Relaxed structures from a DFT study of SiCl3N(CH3)2 adsorbed on Si-terminated C54-TiSi2(111)

They can include metastable forms and reference structures, such as a clean host or a free molecule. Learned potentials proposed many of the starting structures, and made any amorphous part.

A slab (C2Cl3H6NSi49Ti24), relaxed in rev-vdW-DF2 with the first 30 atoms held:
85
Lattice="11.8869 0 0 -3.2621 11.4608 0 0 0 25" pbc="T T F"
Si 0.07 2.651 6
Si 6.014 2.651 6
Si 2.945 6.471 6
Si 8.889 6.471 6
Si -0.123 10.292 6
Si 5.82 10.292 6
Si 3.042 1.896 6.934
Si 8.986 1.896 6.934
Si -0.026 5.716 6.934
Si 5.917 5.716 6.934
Si 2.849 9.536 6.934
Si 8.792 9.536 6.934
Ti 5.072 0.384 7.256
Ti 11.016 0.384 7.256
Ti 2.004 4.204 7.256
Ti 7.947 4.204 7.256
Ti -1.065 8.024 7.256
Ti 4.879 8.024 7.256
Ti -0.968 3.448 8.19
Ti 4.975 3.448 8.19
Ti 1.907 7.269 8.19
Ti 7.85 7.269 8.19
Ti -1.162 11.089 8.19
Ti 4.782 11.089 8.19
Si 1.062 1.936 8.512
Si 7.005 1.936 8.512
Si 3.937 5.757 8.512
Si 9.88 5.757 8.512
Si 0.868 9.577 8.512
Si 6.812 9.577 8.512
Si 3.997 1.21 9.46
Si 9.938 1.212 9.457
Si 0.929 5.03 9.459
Si 6.874 5.031 9.458
Si -2.14 8.853 9.461
Si 3.804 8.851 9.455
Si 2.922 3.453 9.736
Si 8.866 3.455 9.738
Si -0.148 7.272 9.737
Si 5.794 7.271 9.729
Si 2.727 11.094 9.733
Si 8.668 11.094 9.733
Si -0.051 2.703 10.533
Si 5.898 2.701 10.541
Si 2.826 6.522 10.542
Si 8.77 6.527 10.543
Si -0.239 10.344 10.544
Si 5.692 10.346 10.534
Ti 1.993 1.186 11.133
Ti 7.938 1.183 11.126
Ti -1.074 5.005 11.13
Ti 4.867 5.001 11.124
Ti 1.803 8.826 11.129
Ti 7.737 8.829 11.138
Ti 4.931 0.444 11.902
Ti 10.864 0.442 11.904
Ti 1.864 4.274 11.899
Ti 7.8 4.268 11.9
Ti -1.209 8.087 11.903
Ti 4.738 8.091 11.889
Si 6.685 6.567 12.247
Si -2.317 10.39 12.24
Si 3.81 2.748 12.263
Si 9.748 2.75 12.271
Si 0.746 6.574 12.266
Si 3.637 10.394 12.264
Si 0.193 2.621 12.887
Si 6.145 2.604 12.902
Si 3.087 6.43 12.901
Si 9.025 6.417 12.903
Si 0.015 10.242 12.907
Si 5.959 10.226 12.921
H 6.523 7.817 15.02
H 4.259 8.584 15.124
H 7.88 8.886 15.45
N 5.945 9.747 15.62
Cl 8.479 1.282 15.746
C 6.858 8.595 15.725
H 3.875 10.211 15.74
Cl 11.639 0.174 15.766
C 4.547 9.351 15.863
Si 6.457 11.234 16.338
H 6.859 8.17 16.745
H 4.419 8.93 16.876
Cl 6.408 11.13 18.391

A slab (C2Cl3H6NSi49Ti24), relaxed in rev-vdW-DF2 with the first 30 atoms held:
85
Lattice="11.8869 0 0 -3.2621 11.4608 0 0 0 25" pbc="T T F"
Si 0.07 2.651 6
Si 6.014 2.651 6
Si 2.945 6.471 6
Si 8.889 6.471 6
Si -0.123 10.292 6
Si 5.82 10.292 6
Si 3.042 1.896 6.934
Si 8.986 1.896 6.934
Si -0.026 5.716 6.934
Si 5.917 5.716 6.934
Si 2.849 9.536 6.934
Si 8.792 9.536 6.934
Ti 5.072 0.384 7.256
Ti 11.016 0.384 7.256
Ti 2.004 4.204 7.256
Ti 7.947 4.204 7.256
Ti -1.065 8.024 7.256
Ti 4.879 8.024 7.256
Ti -0.968 3.448 8.19
Ti 4.975 3.448 8.19
Ti 1.907 7.269 8.19
Ti 7.85 7.269 8.19
Ti -1.162 11.089 8.19
Ti 4.782 11.089 8.19
Si 1.062 1.936 8.512
Si 7.005 1.936 8.512
Si 3.937 5.757 8.512
Si 9.88 5.757 8.512
Si 0.868 9.577 8.512
Si 6.812 9.577 8.512
Si 3.994 1.212 9.457
Si 9.941 1.21 9.46
Si 0.931 5.031 9.458
Si 6.873 5.03 9.459
Si -2.139 8.851 9.455
Si 3.803 8.853 9.461
Si 2.923 3.455 9.738
Si 8.865 3.453 9.736
Si -0.15 7.271 9.729
Si 5.796 7.272 9.737
Si 2.724 11.094 9.733
Si 8.67 11.094 9.732
Si -0.046 2.701 10.541
Si 5.893 2.703 10.533
Si 2.827 6.527 10.543
Si 8.769 6.522 10.542
Si -0.252 10.346 10.534
Si 5.704 10.345 10.544
Ti 1.995 1.183 11.126
Ti 7.936 1.186 11.133
Ti -1.076 5.001 11.125
Ti 4.869 5.005 11.13
Ti 1.793 8.829 11.139
Ti 7.746 8.826 11.129
Ti 4.921 0.442 11.904
Ti 10.873 0.445 11.901
Ti 1.857 4.268 11.9
Ti 7.807 4.274 11.899
Ti -1.205 8.091 11.888
Ti 4.735 8.087 11.903
Si 0.741 6.567 12.248
Si 3.627 10.39 12.239
Si 9.753 2.749 12.263
Si 3.805 2.751 12.27
Si 6.69 6.574 12.266
Si -2.308 10.394 12.262
Si 0.202 2.604 12.902
Si 6.137 2.62 12.888
Si 3.08 6.419 12.904
Si 9.03 6.431 12.902
Si 0.013 10.228 12.92
Si 5.958 10.242 12.907
H 0.49 7.82 15.037
H -1.754 8.647 15.123
H 1.87 8.851 15.488
N -0.043 9.765 15.629
Cl 2.564 1.316 15.744
C 0.836 8.589 15.748
H -2.099 10.288 15.725
Cl 5.697 0.134 15.767
C -1.453 9.41 15.861
Si 0.506 11.242 16.341
H 0.81 8.165 16.768
H -1.603 9 16.875
Cl 0.455 11.147 18.394

A slab (C2Cl3H6NSi49Ti24), relaxed in rev-vdW-DF2 with the first 30 atoms held:
85
Lattice="11.8869 0 0 -3.2621 11.4608 0 0 0 25" pbc="T T F"
Si 0.07 2.651 6
Si 6.014 2.651 6
Si 2.945 6.471 6
Si 8.889 6.471 6
Si -0.123 10.292 6
Si 5.82 10.292 6
Si 3.042 1.896 6.934
Si 8.986 1.896 6.934
Si -0.026 5.716 6.934
Si 5.917 5.716 6.934
Si 2.849 9.536 6.934
Si 8.792 9.536 6.934
Ti 5.072 0.384 7.256
Ti 11.016 0.384 7.256
Ti 2.004 4.204 7.256
Ti 7.947 4.204 7.256
Ti -1.065 8.024 7.256
Ti 4.879 8.024 7.256
Ti -0.968 3.448 8.19
Ti 4.975 3.448 8.19
Ti 1.907 7.269 8.19
Ti 7.85 7.269 8.19
Ti -1.162 11.089 8.19
Ti 4.782 11.089 8.19
Si 1.062 1.936 8.512
Si 7.005 1.936 8.512
Si 3.937 5.757 8.512
Si 9.88 5.757 8.512
Si 0.868 9.577 8.512
Si 6.812 9.577 8.512
Si 3.998 1.21 9.455
Si 9.941 1.212 9.461
Si 0.929 5.03 9.46
Si 6.869 5.032 9.457
Si -2.139 8.85 9.459
Si 3.806 8.851 9.458
Si 2.921 3.454 9.733
Si 8.861 3.454 9.733
Si -0.147 7.273 9.736
Si 5.798 7.275 9.738
Si 2.725 11.091 9.729
Si 8.671 11.092 9.737
Si -0.046 2.704 10.544
Si 5.886 2.705 10.534
Si 2.829 6.521 10.541
Si 8.768 6.523 10.533
Si -0.243 10.343 10.542
Si 5.702 10.347 10.543
Ti 1.997 1.185 11.129
Ti 7.931 1.189 11.138
Ti -1.076 5.006 11.133
Ti 4.87 5.003 11.126
Ti 1.799 8.821 11.124
Ti 7.744 8.825 11.13
Ti 10.872 0.446 11.903
Ti 4.932 0.45 11.889
Ti 1.862 4.265 11.902
Ti 7.796 4.262 11.904
Ti -1.204 8.094 11.899
Ti 4.732 8.088 11.9
Si 9.764 2.749 12.24
Si 3.616 10.387 12.247
Si 3.83 2.753 12.264
Si 0.742 6.569 12.263
Si 6.679 6.571 12.271
Si -2.322 10.394 12.266
Si 0.208 2.602 12.907
Si 6.152 2.585 12.92
Si 3.077 6.424 12.902
Si 9.011 6.441 12.887
Si 5.956 10.238 12.903
Si 0.018 10.251 12.901
H 6.711 0.177 15.023
H 4.447 0.947 15.125
H 8.068 1.243 15.459
N 6.134 2.106 15.625
C 7.045 0.953 15.731
H 4.065 2.574 15.742
Cl 5.408 5.101 15.746
Cl 8.567 3.993 15.77
C 4.735 1.712 15.866
Si 6.647 3.594 16.341
H 7.043 0.526 16.75
H 4.604 1.291 16.878
Cl 6.596 3.494 18.394

A slab (C2Cl3H6NSi49Ti24), relaxed in rev-vdW-DF2 with the first 30 atoms held:
85
Lattice="11.8869 0 0 -3.2621 11.4608 0 0 0 25" pbc="T T F"
Si 0.07 2.651 6
Si 6.014 2.651 6
Si 2.945 6.471 6
Si 8.889 6.471 6
Si -0.123 10.292 6
Si 5.82 10.292 6
Si 3.042 1.896 6.934
Si 8.986 1.896 6.934
Si -0.026 5.716 6.934
Si 5.917 5.716 6.934
Si 2.849 9.536 6.934
Si 8.792 9.536 6.934
Ti 5.072 0.384 7.256
Ti 11.016 0.384 7.256
Ti 2.004 4.204 7.256
Ti 7.947 4.204 7.256
Ti -1.065 8.024 7.256
Ti 4.879 8.024 7.256
Ti -0.968 3.448 8.19
Ti 4.975 3.448 8.19
Ti 1.907 7.269 8.19
Ti 7.85 7.269 8.19
Ti -1.162 11.089 8.19
Ti 4.782 11.089 8.19
Si 1.062 1.936 8.512
Si 7.005 1.936 8.512
Si 3.937 5.757 8.512
Si 9.88 5.757 8.512
Si 0.868 9.577 8.512
Si 6.812 9.577 8.512
Si 3.998 1.21 9.46
Si 9.938 1.212 9.457
Si 0.93 5.03 9.459
Si 6.874 5.031 9.458
Si -2.14 8.853 9.461
Si 3.805 8.851 9.456
Si 2.922 3.452 9.736
Si 8.866 3.455 9.737
Si -0.147 7.272 9.737
Si 5.794 7.271 9.729
Si 2.727 11.094 9.733
Si 8.668 11.094 9.733
Si -0.051 2.702 10.532
Si 5.898 2.701 10.541
Si 2.826 6.523 10.542
Si 8.77 6.527 10.543
Si -0.239 10.344 10.544
Si 5.692 10.346 10.535
Ti 1.993 1.185 11.133
Ti 7.938 1.184 11.125
Ti -1.074 5.005 11.129
Ti 4.867 5.001 11.124
Ti 1.804 8.826 11.13
Ti 7.737 8.829 11.137
Ti 4.932 0.444 11.902
Ti 10.864 0.442 11.904
Ti 1.865 4.274 11.899
Ti 7.8 4.268 11.9
Ti -1.209 8.087 11.903
Ti 4.739 8.091 11.889
Si 6.686 6.566 12.246
Si -2.318 10.39 12.242
Si 3.81 2.748 12.263
Si 9.748 2.75 12.272
Si 0.746 6.574 12.266
Si 3.639 10.394 12.266
Si 0.192 2.623 12.885
Si 6.145 2.604 12.902
Si 3.086 6.43 12.901
Si 9.027 6.415 12.902
Si 0.014 10.243 12.907
Si 5.964 10.223 12.921
H 6.675 7.827 15.001
H 4.38 8.481 15.127
H 7.984 8.964 15.409
N 6.01 9.724 15.615
Cl 8.408 1.223 15.748
C 6.983 8.62 15.702
Cl 11.615 0.26 15.774
H 3.921 10.081 15.763
C 4.638 9.255 15.87
Si 6.452 11.232 16.338
H 7.025 8.194 16.72
H 4.543 8.819 16.881
Cl 6.402 11.121 18.391

A slab (C2Cl3H6NSi49Ti24), relaxed in rev-vdW-DF2 with the first 30 atoms held:
85
Lattice="11.8869 0 0 -3.2621 11.4608 0 0 0 25" pbc="T T F"
Si 0.07 2.651 6
Si 6.014 2.651 6
Si 2.945 6.471 6
Si 8.889 6.471 6
Si -0.123 10.292 6
Si 5.82 10.292 6
Si 3.042 1.896 6.934
Si 8.986 1.896 6.934
Si -0.026 5.716 6.934
Si 5.917 5.716 6.934
Si 2.849 9.536 6.934
Si 8.792 9.536 6.934
Ti 5.072 0.384 7.256
Ti 11.016 0.384 7.256
Ti 2.004 4.204 7.256
Ti 7.947 4.204 7.256
Ti -1.065 8.024 7.256
Ti 4.879 8.024 7.256
Ti -0.968 3.448 8.19
Ti 4.975 3.448 8.19
Ti 1.907 7.269 8.19
Ti 7.85 7.269 8.19
Ti -1.162 11.089 8.19
Ti 4.782 11.089 8.19
Si 1.062 1.936 8.512
Si 7.005 1.936 8.512
Si 3.937 5.757 8.512
Si 9.88 5.757 8.512
Si 0.868 9.577 8.512
Si 6.812 9.577 8.512
Si 3.997 1.212 9.461
Si 9.94 1.21 9.456
Si 0.928 5.031 9.457
Si 6.873 5.032 9.458
Si -2.138 8.851 9.459
Si 3.805 8.851 9.459
Si 2.92 3.454 9.732
Si 8.864 3.454 9.73
Si -0.147 7.275 9.736
Si 5.797 7.273 9.737
Si 2.728 11.092 9.737
Si 8.668 11.092 9.729
Si -0.059 2.704 10.533
Si 5.896 2.702 10.541
Si 2.828 6.525 10.54
Si 8.772 6.521 10.542
Si -0.241 10.349 10.545
Si 5.7 10.341 10.542
Ti 1.987 1.189 11.138
Ti 7.938 1.185 11.13
Ti -1.074 5.002 11.128
Ti 4.871 5.005 11.127
Ti 1.801 8.826 11.128
Ti 7.742 8.822 11.128
Ti 4.926 0.448 11.901
Ti 10.877 0.45 11.891
Ti 1.852 4.263 11.896
Ti 7.805 4.265 11.898
Ti -1.209 8.088 11.902
Ti 4.734 8.089 11.902
Si -2.322 10.387 12.243
Si 9.774 2.749 12.254
Si 3.815 2.755 12.252
Si 0.744 6.572 12.256
Si 6.687 6.569 12.265
Si 3.617 10.392 12.268
Si 0.204 2.597 12.919
Si 6.149 2.601 12.902
Si 3.078 6.416 12.9
Si 9.024 6.421 12.903
Si 0.014 10.24 12.908
Si 5.955 10.254 12.901
H 2.431 1.696 15.039
H 0.628 0.131 15.059
H 10.886 0.61 15.594
N 0.465 2.146 15.644
H 2.202 3.367 15.609
C 0.072 0.734 15.794
C 1.921 2.321 15.789
Cl -0.003 5.194 15.796
Cl 9.392 2.974 15.903
Si -0.546 3.324 16.404
H 0.299 0.355 16.807
H 2.266 2.019 16.795
Cl -0.384 3.24 18.452
